TaV2Nb2Si10 (I4/mmm)

This crystal was modelled from TaV2W2Si10 (I4/mmm; itself a constructed crystal) by replacing W by Nb.

Method
r2SCAN: meta-GGA DFT (VASP), gave the structure
PBEsol: plane-wave DFT (VASP), relaxed for itself
MACE-MPA-0: machine-learned potential, relaxed for itself
optPBE-vdW: plane-wave DFT (VASP), at the r2SCAN geometry

Computing times, on virtual CPUs of a shared Intel Xeon server
Method | k-points | One run
r2SCAN (VASP) | 9×9×9 | 3.9 min on 8 CPUs
PBEsol (VASP) | 9×9×9 | 4.1 min on 8 CPUs
optPBE-vdW (VASP) | 9×9×9 | 9 min on 2 CPUs
MACE-MPA-0 | n/a | under 1 s on 1 CPU
One run is the wall time to compute the 15-atom cell from scratch, at fixed geometry with those k-points, plus any analysis of its bands, orbitals and charges, which differs between methods.

optPBE-vdW is a nonlocal van der Waals functional whose exchange was fitted to molecular dimers. The density of states is a broadened average over interpolated bands, and can be 20% or more from the value at the Fermi level itself.

Properties
Property | Method and value
Formation energy (eV/atom) | r2SCAN gives −0.379, PBEsol gives −0.522, MACE-MPA-0 gives −0.440
Volume per atom (Å³) | r2SCAN gives 13.80, PBEsol gives 13.70, MACE-MPA-0 gives 13.82
Bulk modulus (GPa) | MACE-MPA-0 gives 199
Density of states within 0.4 eV of E_F (states/eV per atom) | r2SCAN gives 0.34, PBEsol gives 0.37, optPBE-vdW gives 0.39

It has no band gap in r2SCAN.

Stability
At 0 K, MACE-MPA-0 finds no imaginary vibration in a supercell of 60 atoms.

Structure
The crystal is tetragonal (I4/mmm). Its primitive cell in POSCAR format:
TaV2Nb2Si10
1.0
0 -3.2115 0
-3.2115 0 0
1.6057 -1.6057 -20.0733
Si V Ta Nb
10 2 1 2
Direct
0.0681 0.9319 0.8639
0.9319 0.0681 0.1361
0.1303 0.8697 0.7395
0.8697 0.1303 0.2605
0.2662 0.7338 0.4675
0.7338 0.2662 0.5325
0.3372 0.6628 0.3257
0.6628 0.3372 0.6743
0.4645 0.5355 0.071
0.5355 0.4645 0.929
0.401 0.599 0.198
0.599 0.401 0.802
0 0 0
0.1985 0.8015 0.603
0.8015 0.1985 0.397